Relaxed structures from a DFT study of a neutral C atom on P's site in clean GaP(001)-2×4 with mixed dimers

They can include metastable forms and reference structures, such as a clean host or a free molecule. Learned potentials proposed many of the starting structures, and made any amorphous part.

A slab (CGa82H24P81, net moment 0.7 μB), relaxed in r2SCAN+rVV10 with the first 56 atoms held:
188
Lattice="15.3776 0 0 0 15.3776 0 0 0 27.5" pbc="T T F"
H 0.835 0 6
H 3.01 0 6
H 6.854 0 6
H 8.524 0 6
H 10.698 0 6
H 14.543 0 6
H 3.01 3.844 6
H 4.679 3.844 6
H 6.854 3.844 6
H 10.698 3.844 6
H 12.368 3.844 6
H 14.543 3.844 6
H 0.835 7.689 6
H 3.01 7.689 6
H 6.854 7.689 6
H 8.524 7.689 6
H 10.698 7.689 6
H 14.543 7.689 6
H 3.01 11.533 6
H 4.679 11.533 6
H 6.854 11.533 6
H 10.698 11.533 6
H 12.368 11.533 6
H 14.543 11.533 6
P 1.922 0 6.929
P 5.767 0 6.929
P 9.611 0 6.929
P 13.455 0 6.929
P 1.922 3.844 6.929
P 5.767 3.844 6.929
P 9.611 3.844 6.929
P 13.455 3.844 6.929
P 1.922 7.689 6.929
P 5.767 7.689 6.929
P 9.611 7.689 6.929
P 13.455 7.689 6.929
P 1.922 11.533 6.929
P 5.767 11.533 6.929
P 9.611 11.533 6.929
P 13.455 11.533 6.929
Ga 1.922 1.922 8.288
Ga 5.767 1.922 8.288
Ga 9.611 1.922 8.288
Ga 13.455 1.922 8.288
Ga 1.922 5.767 8.288
Ga 5.767 5.767 8.288
Ga 9.611 5.767 8.288
Ga 13.455 5.767 8.288
Ga 1.922 9.611 8.288
Ga 5.767 9.611 8.288
Ga 9.611 9.611 8.288
Ga 13.455 9.611 8.288
Ga 1.922 13.455 8.288
Ga 5.767 13.455 8.288
Ga 9.611 13.455 8.288
Ga 13.455 13.455 8.288
P 0.018 1.943 9.641
P 7.706 1.95 9.634
P 0.018 5.743 9.638
P 7.706 5.74 9.637
P 0.017 9.629 9.641
P 7.705 9.634 9.634
P 0.018 13.431 9.638
P 7.706 13.428 9.634
P 3.851 13.486 9.648
P 11.561 13.485 9.649
P 3.857 1.907 9.659
P 11.558 1.906 9.66
P 3.853 5.798 9.651
P 11.559 5.797 9.651
P 3.856 9.566 9.659
P 11.558 9.566 9.66
Ga 3.895 0.005 11.04
Ga 7.725 0 10.964
Ga 11.638 0.005 11.04
Ga 0.078 3.847 11.008
Ga 7.767 3.842 11.019
Ga 3.883 3.864 11.01
Ga 11.572 3.863 11.009
Ga 0.036 7.683 10.987
Ga 7.726 7.691 10.981
Ga 0.078 11.531 11.006
Ga 3.855 11.527 10.977
Ga 7.767 11.531 11.006
Ga 11.596 11.527 10.977
Ga 0.037 15.374 10.983
Ga 3.921 7.671 11.072
Ga 11.609 7.671 11.072
P 9.665 0.003 12.317
P 5.83 3.889 12.346
P 5.802 11.528 12.301
P 9.69 11.525 12.336
P 5.826 0.005 12.353
P 1.957 3.846 12.386
P 13.537 3.847 12.353
P 9.665 3.885 12.378
P 9.638 7.647 12.363
P 1.942 7.682 12.383
P 5.852 7.65 12.396
P 13.549 7.683 12.416
P 1.953 11.532 12.387
P 13.54 11.533 12.353
P 1.937 15.372 12.382
P 13.554 15.372 12.415
Ga 1.925 1.928 13.745
Ga 9.652 1.934 13.665
Ga 13.561 1.946 13.743
Ga 5.835 1.954 13.665
Ga 1.926 9.613 13.747
Ga 5.835 9.617 13.669
Ga 9.649 9.596 13.67
Ga 13.558 9.632 13.746
Ga 5.806 13.438 13.662
Ga 9.68 13.454 13.661
Ga 13.528 5.741 13.759
Ga 1.959 5.756 13.76
Ga 6.073 5.752 13.834
Ga 9.413 5.763 13.833
Ga 1.921 13.444 13.758
Ga 13.566 13.428 13.757
P 3.887 1.947 15.007
P 11.6 1.943 15.006
P 7.744 2.02 15.015
P 3.95 5.74 15
P 11.537 5.738 14.998
C 7.744 5.751 14.956
P 3.889 9.623 15.012
P 7.742 9.567 15.025
P 11.598 9.621 15.011
P 3.882 13.428 15.028
P 7.744 13.433 14.974
P 11.605 13.426 15.027
P 0.054 1.935 15.215
P 0.055 5.753 15.22
P 0.053 9.625 15.217
P 0.055 13.442 15.244
Ga 7.74 7.412 16.09
Ga 7.746 4.144 16.169
Ga 3.874 0.012 16.303
Ga 7.741 0.025 16.258
Ga 11.62 0.009 16.303
Ga 3.881 7.674 16.303
Ga 11.611 7.671 16.302
Ga 3.941 3.849 16.395
Ga 11.537 3.847 16.391
Ga 3.936 11.512 16.405
Ga 7.745 11.523 16.36
Ga 11.541 11.51 16.402
Ga 0.052 0.015 16.617
Ga 0.057 3.842 16.643
Ga 0.053 7.692 16.601
Ga 0.057 11.52 16.661
P 5.858 7.61 17.519
P 9.63 7.611 17.512
P 5.82 15.334 17.572
P 9.668 15.334 17.565
P 5.92 3.908 17.683
P 9.565 3.908 17.688
P 5.878 11.562 17.758
P 9.607 11.562 17.764
P 2.087 0.044 17.938
P 13.401 0.041 17.944
P 2.079 7.716 17.921
P 13.407 7.713 17.925
P 2.095 3.823 17.973
P 13.389 3.821 17.965
P 2.102 11.499 17.994
P 13.382 11.498 17.986
Ga 3.14 5.789 18.798
Ga 12.345 5.785 18.796
Ga 3.136 13.482 18.799
Ga 12.35 13.478 18.799
Ga 3.291 1.929 18.902
Ga 5.962 1.888 18.918
Ga 9.525 1.884 18.917
Ga 12.195 1.928 18.899
Ga 5.959 9.5 18.924
Ga 9.526 9.496 18.923
Ga 3.287 9.568 18.902
Ga 12.199 9.567 18.898
Ga 5.639 5.813 19.127
Ga 9.844 5.816 19.126
Ga 5.637 13.514 19.167
Ga 9.848 13.518 19.166
Ga 7.741 6.771 20.063
Ga 7.742 14.502 20.077
P 7.743 1.465 20.432
P 7.743 9.11 20.442

A slab (CGa82H24P81, net moment 0.8 μB), relaxed in r2SCAN+rVV10 with the first 56 atoms held:
188
Lattice="15.3776 0 0 0 15.3776 0 0 0 27.5" pbc="T T F"
H 0.835 0 6
H 3.01 0 6
H 6.854 0 6
H 8.524 0 6
H 10.698 0 6
H 14.543 0 6
H 3.01 3.844 6
H 4.679 3.844 6
H 6.854 3.844 6
H 10.698 3.844 6
H 12.368 3.844 6
H 14.543 3.844 6
H 0.835 7.689 6
H 3.01 7.689 6
H 6.854 7.689 6
H 8.524 7.689 6
H 10.698 7.689 6
H 14.543 7.689 6
H 3.01 11.533 6
H 4.679 11.533 6
H 6.854 11.533 6
H 10.698 11.533 6
H 12.368 11.533 6
H 14.543 11.533 6
P 1.922 0 6.929
P 5.767 0 6.929
P 9.611 0 6.929
P 13.455 0 6.929
P 1.922 3.844 6.929
P 5.767 3.844 6.929
P 9.611 3.844 6.929
P 13.455 3.844 6.929
P 1.922 7.689 6.929
P 5.767 7.689 6.929
P 9.611 7.689 6.929
P 13.455 7.689 6.929
P 1.922 11.533 6.929
P 5.767 11.533 6.929
P 9.611 11.533 6.929
P 13.455 11.533 6.929
Ga 1.922 1.922 8.288
Ga 5.767 1.922 8.288
Ga 9.611 1.922 8.288
Ga 13.455 1.922 8.288
Ga 1.922 5.767 8.288
Ga 5.767 5.767 8.288
Ga 9.611 5.767 8.288
Ga 13.455 5.767 8.288
Ga 1.922 9.611 8.288
Ga 5.767 9.611 8.288
Ga 9.611 9.611 8.288
Ga 13.455 9.611 8.288
Ga 1.922 13.455 8.288
Ga 5.767 13.455 8.288
Ga 9.611 13.455 8.288
Ga 13.455 13.455 8.288
P 3.851 1.893 9.647
P 11.563 1.894 9.65
P 7.701 1.962 9.647
P 0.02 5.743 9.642
P 7.705 5.74 9.638
P 11.561 5.798 9.648
P 3.852 9.577 9.646
P 7.701 9.622 9.646
P 11.563 9.578 9.65
P 0.018 13.43 9.639
P 7.706 13.428 9.636
P 3.851 13.485 9.647
P 11.56 13.486 9.648
P 0.022 1.957 9.651
P 3.852 5.797 9.65
P 0.022 9.616 9.65
Ga 0.038 0.001 10.979
Ga 3.891 0.001 11.039
Ga 7.721 0.003 10.965
Ga 11.64 0.002 11.042
Ga 3.854 3.84 10.99
Ga 11.602 3.848 10.982
Ga 0.106 3.863 11.034
Ga 7.739 3.864 11.04
Ga 0.067 7.668 11.013
Ga 7.698 7.669 10.999
Ga 11.642 7.687 11.046
Ga 0.082 11.526 11.004
Ga 3.852 11.529 10.975
Ga 7.763 11.528 11.008
Ga 11.6 11.532 10.978
Ga 3.895 7.693 11.054
P 9.665 0.004 12.318
P 9.689 3.845 12.336
P 5.774 3.887 12.345
P 9.665 7.689 12.322
P 5.797 11.527 12.302
P 9.691 11.528 12.335
P 5.823 0.004 12.353
P 13.547 3.849 12.354
P 1.981 3.883 12.426
P 1.967 7.641 12.425
P 5.8 7.647 12.399
P 13.56 7.683 12.418
P 1.954 11.525 12.389
P 13.541 11.534 12.352
P 1.936 15.371 12.38
P 13.555 15.374 12.414
Ga 1.938 1.936 13.732
Ga 9.665 1.926 13.677
Ga 13.571 1.948 13.743
Ga 5.8 1.953 13.665
Ga 9.653 5.767 13.675
Ga 1.943 9.597 13.74
Ga 5.799 9.615 13.668
Ga 9.665 9.609 13.681
Ga 13.57 9.633 13.745
Ga 5.796 13.437 13.663
Ga 9.681 13.455 13.664
Ga 5.538 5.747 13.837
Ga 13.603 5.741 13.763
Ga 1.918 13.442 13.75
Ga 13.563 13.43 13.755
Ga 2.198 5.749 13.915
P 7.673 5.746 14.942
P 11.609 1.942 15.012
P 3.88 2.002 15.017
P 7.736 1.963 15.004
C 3.887 5.742 15.007
P 11.612 5.739 15.021
P 3.886 9.55 15.031
P 7.735 9.636 15.009
P 11.608 9.631 15.016
P 3.873 13.426 15.03
P 7.74 13.434 14.97
P 11.603 13.429 15.031
P 0.06 1.941 15.21
P 0.124 5.752 15.213
P 0.06 9.618 15.214
P 0.051 13.441 15.235
Ga 3.901 7.419 16.115
Ga 3.934 4.098 16.186
Ga 3.867 0.037 16.293
Ga 11.62 0.009 16.315
Ga 7.74 7.657 16.275
Ga 11.631 7.691 16.312
Ga 7.737 15.375 16.271
Ga 11.55 3.832 16.407
Ga 7.742 3.897 16.368
Ga 3.928 11.481 16.39
Ga 11.541 11.519 16.413
Ga 7.74 11.557 16.374
Ga 0.049 0.017 16.601
Ga 0.059 3.855 16.64
Ga 0.06 7.678 16.595
Ga 0.052 11.517 16.646
P 5.786 7.599 17.526
P 9.677 7.635 17.571
P 5.808 15.33 17.568
P 9.667 15.336 17.578
P 5.825 3.901 17.68
P 9.612 3.885 17.762
P 2.125 7.675 17.827
P 5.863 11.559 17.753
P 9.605 11.574 17.776
P 2.073 0.044 17.926
P 13.405 0.039 17.945
P 2.134 3.855 17.878
P 13.415 7.721 17.942
P 13.393 3.815 17.983
P 2.088 11.494 17.982
P 13.384 11.505 17.987
Ga 3.261 1.956 18.835
Ga 3.125 5.783 18.805
Ga 12.359 5.787 18.806
Ga 3.251 9.537 18.829
Ga 3.121 13.481 18.787
Ga 12.349 13.483 18.811
Ga 5.88 1.879 18.927
Ga 12.208 1.91 18.939
Ga 5.87 9.502 18.929
Ga 12.215 9.585 18.928
Ga 9.532 1.855 18.971
Ga 9.539 9.53 18.966
Ga 5.632 5.797 19.139
Ga 9.855 5.824 19.179
Ga 5.616 13.51 19.157
Ga 9.843 13.528 19.185
Ga 7.72 6.763 20.064
Ga 7.714 14.502 20.076
P 7.697 1.467 20.43
P 7.696 9.1 20.408

A slab (CGa82H24P81, net moment 0.9 μB), relaxed in r2SCAN+rVV10 with the first 56 atoms held:
188
Lattice="15.3776 0 0 0 15.3776 0 0 0 27.5" pbc="T T F"
H 0.835 0 6
H 3.01 0 6
H 6.854 0 6
H 8.524 0 6
H 10.698 0 6
H 14.543 0 6
H 3.01 3.844 6
H 4.679 3.844 6
H 6.854 3.844 6
H 10.698 3.844 6
H 12.368 3.844 6
H 14.543 3.844 6
H 0.835 7.689 6
H 3.01 7.689 6
H 6.854 7.689 6
H 8.524 7.689 6
H 10.698 7.689 6
H 14.543 7.689 6
H 3.01 11.533 6
H 4.679 11.533 6
H 6.854 11.533 6
H 10.698 11.533 6
H 12.368 11.533 6
H 14.543 11.533 6
P 1.922 0 6.929
P 5.767 0 6.929
P 9.611 0 6.929
P 13.455 0 6.929
P 1.922 3.844 6.929
P 5.767 3.844 6.929
P 9.611 3.844 6.929
P 13.455 3.844 6.929
P 1.922 7.689 6.929
P 5.767 7.689 6.929
P 9.611 7.689 6.929
P 13.455 7.689 6.929
P 1.922 11.533 6.929
P 5.767 11.533 6.929
P 9.611 11.533 6.929
P 13.455 11.533 6.929
Ga 1.922 1.922 8.288
Ga 5.767 1.922 8.288
Ga 9.611 1.922 8.288
Ga 13.455 1.922 8.288
Ga 1.922 5.767 8.288
Ga 5.767 5.767 8.288
Ga 9.611 5.767 8.288
Ga 13.455 5.767 8.288
Ga 1.922 9.611 8.288
Ga 5.767 9.611 8.288
Ga 9.611 9.611 8.288
Ga 13.455 9.611 8.288
Ga 1.922 13.455 8.288
Ga 5.767 13.455 8.288
Ga 9.611 13.455 8.288
Ga 13.455 13.455 8.288
P 0.018 1.947 9.641
P 7.706 1.949 9.636
P 0.018 5.742 9.642
P 7.706 5.74 9.635
P 0.017 9.626 9.641
P 7.705 9.635 9.637
P 0.018 13.431 9.637
P 7.706 13.429 9.635
P 3.852 13.486 9.647
P 11.56 13.487 9.648
P 3.847 1.904 9.659
P 11.568 1.906 9.66
P 3.85 5.798 9.651
P 11.562 5.798 9.652
P 3.846 9.566 9.658
P 11.568 9.568 9.659
Ga 3.891 0.003 11.04
Ga 7.726 -0.001 10.968
Ga 11.643 0.005 11.039
Ga 0.078 3.844 11.022
Ga 7.769 3.847 11.012
Ga 3.825 3.861 11.007
Ga 11.631 3.863 11.009
Ga 0.037 7.685 11
Ga 7.726 7.685 10.971
Ga 0.078 11.53 11.002
Ga 3.85 11.528 10.974
Ga 7.768 11.533 11.01
Ga 11.603 11.53 10.975
Ga 0.037 15.376 10.978
Ga 3.864 7.672 11.071
Ga 11.668 7.673 11.069
P 9.668 0.002 12.319
P 5.797 3.843 12.301
P 9.697 3.841 12.336
P 9.673 7.691 12.32
P 5.799 11.532 12.3
P 9.694 11.532 12.335
P 5.825 0.002 12.354
P 1.928 3.89 12.433
P 13.568 3.893 12.402
P 1.912 7.637 12.429
P 5.82 7.691 12.355
P 1.952 11.531 12.384
P 13.541 11.533 12.351
P 1.936 15.372 12.379
P 13.556 15.374 12.413
P 13.579 7.641 12.46
Ga 1.906 1.937 13.729
Ga 5.813 1.942 13.679
Ga 9.675 1.923 13.679
Ga 13.581 1.956 13.729
Ga 5.772 5.749 13.668
Ga 9.718 5.767 13.668
Ga 1.906 9.602 13.729
Ga 5.812 9.63 13.677
Ga 9.675 9.611 13.678
Ga 13.579 9.622 13.728
Ga 5.804 13.438 13.67
Ga 9.684 13.456 13.669
Ga 1.917 13.444 13.753
Ga 13.57 13.429 13.753
Ga 13.807 5.743 13.939
Ga 1.681 5.753 13.939
P 3.871 1.944 15.007
P 11.617 1.942 15.007
P 7.744 1.954 15.011
P 3.819 5.733 15.005
P 7.745 5.745 14.958
P 11.67 5.732 15.004
P 3.873 9.625 15.01
P 7.743 9.646 15.012
P 11.615 9.624 15.009
P 3.878 13.431 15.029
P 7.744 13.436 14.983
P 11.61 13.43 15.029
P 0.055 1.994 15.209
C 0.056 5.753 15.187
P 0.054 9.558 15.212
P 0.055 13.441 15.239
Ga 3.87 0.012 16.311
Ga 11.626 0.011 16.312
Ga 3.864 7.673 16.297
Ga 7.741 7.675 16.274
Ga 11.63 7.673 16.297
Ga 7.742 15.372 16.294
Ga 3.927 3.841 16.4
Ga 11.554 3.841 16.398
Ga 7.746 3.879 16.376
Ga 0.059 4.109 16.394
Ga 0.053 7.422 16.353
Ga 3.928 11.515 16.403
Ga 11.55 11.514 16.401
Ga 7.746 11.559 16.392
Ga 0.053 0.048 16.597
Ga 0.057 11.482 16.634
P 5.814 7.618 17.572
P 9.676 7.62 17.565
P 5.808 15.334 17.594
P 9.681 15.334 17.588
P 5.871 3.876 17.754
P 9.616 3.877 17.759
P 5.863 11.567 17.771
P 9.624 11.567 17.777
P 2.073 0.047 17.93
P 13.417 0.045 17.936
P 2.046 3.855 17.915
P 13.439 3.853 17.908
P 2.033 7.676 17.862
P 13.457 7.674 17.868
P 2.088 11.5 17.982
P 13.397 11.5 17.974
Ga 3.116 5.783 18.767
Ga 12.371 5.78 18.766
Ga 3.118 13.486 18.804
Ga 12.369 13.483 18.805
Ga 3.231 1.959 18.898
Ga 12.257 1.958 18.896
Ga 3.214 9.536 18.862
Ga 12.273 9.536 18.86
Ga 5.922 1.858 18.982
Ga 9.566 1.855 18.981
Ga 5.893 9.521 18.958
Ga 9.591 9.517 18.956
Ga 5.607 5.806 19.18
Ga 9.877 5.811 19.178
Ga 5.622 13.515 19.184
Ga 9.865 13.519 19.185
Ga 7.742 6.744 20.062
Ga 7.743 14.485 20.096
P 7.742 9.087 20.399
P 7.744 1.443 20.471

A slab (CGa82H24P81, net moment 0.6 μB), relaxed in r2SCAN+rVV10 with the first 56 atoms held:
188
Lattice="15.3776 0 0 0 15.3776 0 0 0 27.5" pbc="T T F"
H 0.835 0 6
H 3.01 0 6
H 6.854 0 6
H 8.524 0 6
H 10.698 0 6
H 14.543 0 6
H 3.01 3.844 6
H 4.679 3.844 6
H 6.854 3.844 6
H 10.698 3.844 6
H 12.368 3.844 6
H 14.543 3.844 6
H 0.835 7.689 6
H 3.01 7.689 6
H 6.854 7.689 6
H 8.524 7.689 6
H 10.698 7.689 6
H 14.543 7.689 6
H 3.01 11.533 6
H 4.679 11.533 6
H 6.854 11.533 6
H 10.698 11.533 6
H 12.368 11.533 6
H 14.543 11.533 6
P 1.922 0 6.929
P 5.767 0 6.929
P 9.611 0 6.929
P 13.455 0 6.929
P 1.922 3.844 6.929
P 5.767 3.844 6.929
P 9.611 3.844 6.929
P 13.455 3.844 6.929
P 1.922 7.689 6.929
P 5.767 7.689 6.929
P 9.611 7.689 6.929
P 13.455 7.689 6.929
P 1.922 11.533 6.929
P 5.767 11.533 6.929
P 9.611 11.533 6.929
P 13.455 11.533 6.929
Ga 1.922 1.922 8.288
Ga 5.767 1.922 8.288
Ga 9.611 1.922 8.288
Ga 13.455 1.922 8.288
Ga 1.922 5.767 8.288
Ga 5.767 5.767 8.288
Ga 9.611 5.767 8.288
Ga 13.455 5.767 8.288
Ga 1.922 9.611 8.288
Ga 5.767 9.611 8.288
Ga 9.611 9.611 8.288
Ga 13.455 9.611 8.288
Ga 1.922 13.455 8.288
Ga 5.767 13.455 8.288
Ga 9.611 13.455 8.288
Ga 13.455 13.455 8.288
P 0.017 1.942 9.639
P 3.851 1.896 9.646
P 11.563 1.892 9.647
P 7.706 1.95 9.633
P 0.018 5.744 9.635
P 11.56 5.795 9.644
P 0.018 9.628 9.636
P 11.562 9.58 9.644
P 0.017 13.43 9.637
P 7.706 13.424 9.633
P 3.85 13.481 9.645
P 11.561 13.483 9.647
P 3.866 5.839 9.665
P 7.694 5.784 9.652
P 3.866 9.538 9.666
P 7.692 9.591 9.652
Ga 3.893 0 11.031
Ga 11.638 0 11.036
Ga 0.082 3.848 11.002
Ga 11.593 3.847 10.976
Ga 3.868 3.868 10.955
Ga 7.748 3.868 10.985
Ga 0.076 7.684 10.983
Ga 11.601 7.688 11.038
Ga 0.082 11.528 11.002
Ga 3.868 11.51 10.955
Ga 7.746 11.51 10.984
Ga 11.592 11.529 10.976
Ga 0.037 15.373 10.977
Ga 7.721 15.376 10.957
Ga 7.464 7.686 11.12
Ga 4.149 7.689 11.171
P 5.823 0.001 12.346
P 9.664 0 12.31
P 13.54 3.847 12.346
P 5.799 3.918 12.296
P 9.681 3.852 12.322
C 5.818 7.689 12.306
P 9.598 7.688 12.287
P 5.797 11.456 12.294
P 9.679 11.517 12.32
P 13.539 11.53 12.346
P 1.961 3.855 12.375
P 2.008 7.681 12.351
P 13.554 7.682 12.392
P 1.96 11.52 12.375
P 1.937 15.37 12.376
P 13.553 15.371 12.409
Ga 5.807 6.028 13.447
Ga 5.817 9.35 13.452
Ga 5.814 1.982 13.638
Ga 5.801 13.395 13.629
Ga 9.677 13.443 13.645
Ga 1.921 1.935 13.725
Ga 9.664 1.931 13.654
Ga 13.563 1.946 13.732
Ga 13.565 5.747 13.744
Ga 1.937 5.778 13.744
Ga 9.67 5.788 13.653
Ga 1.935 9.591 13.729
Ga 9.655 9.587 13.66
Ga 13.564 9.623 13.728
Ga 1.922 13.433 13.738
Ga 13.562 13.424 13.747
P 7.694 5.776 14.897
P 3.93 9.592 14.938
P 7.69 9.607 14.93
P 7.735 13.426 14.949
P 3.883 1.945 14.991
P 11.602 1.939 15
P 7.734 1.96 14.985
P 11.602 5.739 15.014
P 3.934 5.772 14.955
P 11.603 9.62 14.996
P 3.885 13.42 15.007
P 11.6 13.422 15.016
P 0.053 1.934 15.205
P 0.058 5.756 15.221
P 0.056 9.616 15.2
P 0.054 13.438 15.225
Ga 7.74 7.679 16.243
Ga 7.73 15.366 16.248
Ga 3.875 0.004 16.284
Ga 11.613 0.002 16.297
Ga 3.959 3.863 16.346
Ga 7.721 3.907 16.317
Ga 3.863 7.692 16.277
Ga 11.618 7.69 16.301
Ga 3.958 11.477 16.344
Ga 7.72 11.52 16.314
Ga 11.539 3.83 16.392
Ga 11.539 11.506 16.389
Ga 0.048 0.008 16.597
Ga 0.056 3.839 16.633
Ga 0.048 7.698 16.597
Ga 0.055 11.513 16.632
P 5.812 7.634 17.562
P 9.665 7.635 17.562
P 5.813 15.328 17.566
P 9.659 15.331 17.555
P 5.874 3.876 17.74
P 9.589 3.881 17.732
P 9.589 11.546 17.728
P 5.873 11.551 17.737
P 2.079 0.033 17.916
P 13.399 0.031 17.933
P 2.112 3.824 17.936
P 2.077 7.72 17.919
P 13.404 7.718 17.937
P 2.111 11.485 17.936
P 13.387 3.811 17.971
P 13.385 11.498 17.969
Ga 3.129 5.79 18.784
Ga 12.348 5.781 18.795
Ga 3.131 13.465 18.763
Ga 12.34 13.469 18.783
Ga 3.272 1.91 18.896
Ga 12.2 1.904 18.912
Ga 3.269 9.583 18.906
Ga 12.21 9.588 18.916
Ga 5.925 1.846 18.963
Ga 9.533 1.847 18.954
Ga 5.926 9.525 18.961
Ga 9.546 9.526 18.962
Ga 5.624 13.5 19.144
Ga 9.833 13.499 19.134
Ga 5.626 5.816 19.152
Ga 9.843 5.814 19.153
Ga 7.733 6.776 20.075
Ga 7.73 14.471 20.068
P 7.736 9.113 20.449
P 7.733 1.43 20.456

A slab (CGa82H24P81, net moment 0.7 μB), relaxed in r2SCAN+rVV10 with the first 56 atoms held:
188
Lattice="15.3776 0 0 0 15.3776 0 0 0 27.5" pbc="T T F"
H 0.835 0 6
H 3.01 0 6
H 6.854 0 6
H 8.524 0 6
H 10.698 0 6
H 14.543 0 6
H 3.01 3.844 6
H 4.679 3.844 6
H 6.854 3.844 6
H 10.698 3.844 6
H 12.368 3.844 6
H 14.543 3.844 6
H 0.835 7.689 6
H 3.01 7.689 6
H 6.854 7.689 6
H 8.524 7.689 6
H 10.698 7.689 6
H 14.543 7.689 6
H 3.01 11.533 6
H 4.679 11.533 6
H 6.854 11.533 6
H 10.698 11.533 6
H 12.368 11.533 6
H 14.543 11.533 6
P 1.922 0 6.929
P 5.767 0 6.929
P 9.611 0 6.929
P 13.455 0 6.929
P 1.922 3.844 6.929
P 5.767 3.844 6.929
P 9.611 3.844 6.929
P 13.455 3.844 6.929
P 1.922 7.689 6.929
P 5.767 7.689 6.929
P 9.611 7.689 6.929
P 13.455 7.689 6.929
P 1.922 11.533 6.929
P 5.767 11.533 6.929
P 9.611 11.533 6.929
P 13.455 11.533 6.929
Ga 1.922 1.922 8.288
Ga 5.767 1.922 8.288
Ga 9.611 1.922 8.288
Ga 13.455 1.922 8.288
Ga 1.922 5.767 8.288
Ga 5.767 5.767 8.288
Ga 9.611 5.767 8.288
Ga 13.455 5.767 8.288
Ga 1.922 9.611 8.288
Ga 5.767 9.611 8.288
Ga 9.611 9.611 8.288
Ga 13.455 9.611 8.288
Ga 1.922 13.455 8.288
Ga 5.767 13.455 8.288
Ga 9.611 13.455 8.288
Ga 13.455 13.455 8.288
P 0.017 1.944 9.637
P 3.851 1.895 9.646
P 7.705 1.949 9.634
P 11.562 1.893 9.647
P 7.705 5.739 9.631
P 11.561 5.796 9.644
P 7.704 9.636 9.631
P 11.563 9.58 9.644
P 0.017 13.428 9.636
P 7.706 13.427 9.633
P 3.851 13.481 9.645
P 11.56 13.484 9.646
P 0.033 5.792 9.661
P 3.837 5.837 9.667
P 3.837 9.538 9.668
P 0.033 9.58 9.662
Ga 3.885 -0.001 11.032
Ga 11.64 0 11.035
Ga 7.759 3.848 11.007
Ga 11.606 3.847 10.976
Ga 0.09 3.866 10.978
Ga 3.832 3.865 10.955
Ga 7.681 7.687 10.964
Ga 11.678 7.689 11.036
Ga 0.089 11.51 10.978
Ga 3.831 11.51 10.953
Ga 7.758 11.53 11.007
Ga 11.605 11.53 10.975
Ga 0.036 15.373 10.973
Ga 7.721 15.376 10.962
Ga 0.292 7.684 11.149
Ga 3.623 7.688 11.19
P 5.819 0.002 12.345
P 9.665 0.001 12.312
P 9.691 3.844 12.327
P 5.788 3.853 12.289
P 13.549 3.855 12.34
C 1.938 7.683 12.347
P 5.743 7.69 12.315
P 9.665 7.69 12.293
P 5.786 11.52 12.288
P 9.69 11.527 12.326
P 13.548 11.523 12.339
P 1.949 3.917 12.377
P 13.617 7.682 12.389
P 1.948 11.457 12.376
P 1.932 15.371 12.377
P 13.553 15.372 12.408
Ga 1.932 6.029 13.528
Ga 1.929 9.343 13.517
Ga 5.796 13.428 13.647
Ga 5.81 1.95 13.656
Ga 9.667 1.925 13.665
Ga 1.915 1.969 13.709
Ga 13.565 1.953 13.723
Ga 5.787 5.772 13.652
Ga 9.682 5.775 13.652
Ga 13.576 5.759 13.745
Ga 5.799 9.606 13.659
Ga 9.667 9.601 13.659
Ga 13.575 9.613 13.729
Ga 1.916 13.399 13.721
Ga 13.563 13.418 13.737
Ga 9.679 13.451 13.655
P 3.829 9.598 14.941
P 3.869 1.945 14.991
P 11.607 1.94 15.002
P 7.737 1.956 14.997
P 11.607 5.74 15.014
P 3.83 5.767 14.957
P 7.738 5.751 14.954
P 7.736 9.637 14.989
P 11.607 9.622 14.996
P 3.87 13.42 15.007
P 7.737 13.432 14.959
P 11.604 13.424 15.017
P 0.103 9.588 15.138
P 0.054 1.941 15.195
P 0.106 5.787 15.158
P 0.055 13.432 15.214
Ga 3.859 0.003 16.284
Ga 11.62 0.003 16.299
Ga 3.869 7.692 16.274
Ga 7.735 7.679 16.268
Ga 11.619 7.691 16.301
Ga 7.735 15.367 16.266
Ga 11.541 3.831 16.393
Ga 3.902 3.859 16.352
Ga 7.736 3.879 16.361
Ga 3.899 11.482 16.35
Ga 11.538 11.508 16.39
Ga 7.735 11.553 16.359
Ga 0.051 0.008 16.582
Ga 0.074 3.873 16.587
Ga 0.039 7.699 16.56
Ga 0.073 11.483 16.586
P 5.805 7.634 17.567
P 9.668 7.636 17.57
P 5.803 15.33 17.562
P 9.67 15.329 17.568
P 5.848 3.881 17.727
P 5.846 11.544 17.723
P 9.605 3.874 17.759
P 9.604 11.56 17.757
P 2.071 0.033 17.917
P 13.412 0.033 17.925
P 13.402 3.824 17.948
P 2.069 7.721 17.908
P 13.408 7.721 17.928
P 13.398 11.487 17.946
P 2.086 3.823 17.96
P 2.086 11.49 17.96
Ga 3.118 5.796 18.785
Ga 12.359 5.784 18.788
Ga 3.12 13.468 18.772
Ga 12.367 13.464 18.778
Ga 3.256 1.91 18.903
Ga 12.223 1.912 18.912
Ga 3.255 9.577 18.904
Ga 12.219 9.59 18.909
Ga 5.909 1.85 18.957
Ga 9.541 1.841 18.969
Ga 5.91 9.528 18.965
Ga 9.55 9.528 18.972
Ga 5.618 13.496 19.133
Ga 5.617 5.812 19.155
Ga 9.854 5.819 19.169
Ga 9.859 13.509 19.16
Ga 7.731 6.774 20.073
Ga 7.731 14.467 20.064
P 7.729 9.112 20.444
P 7.723 1.428 20.45
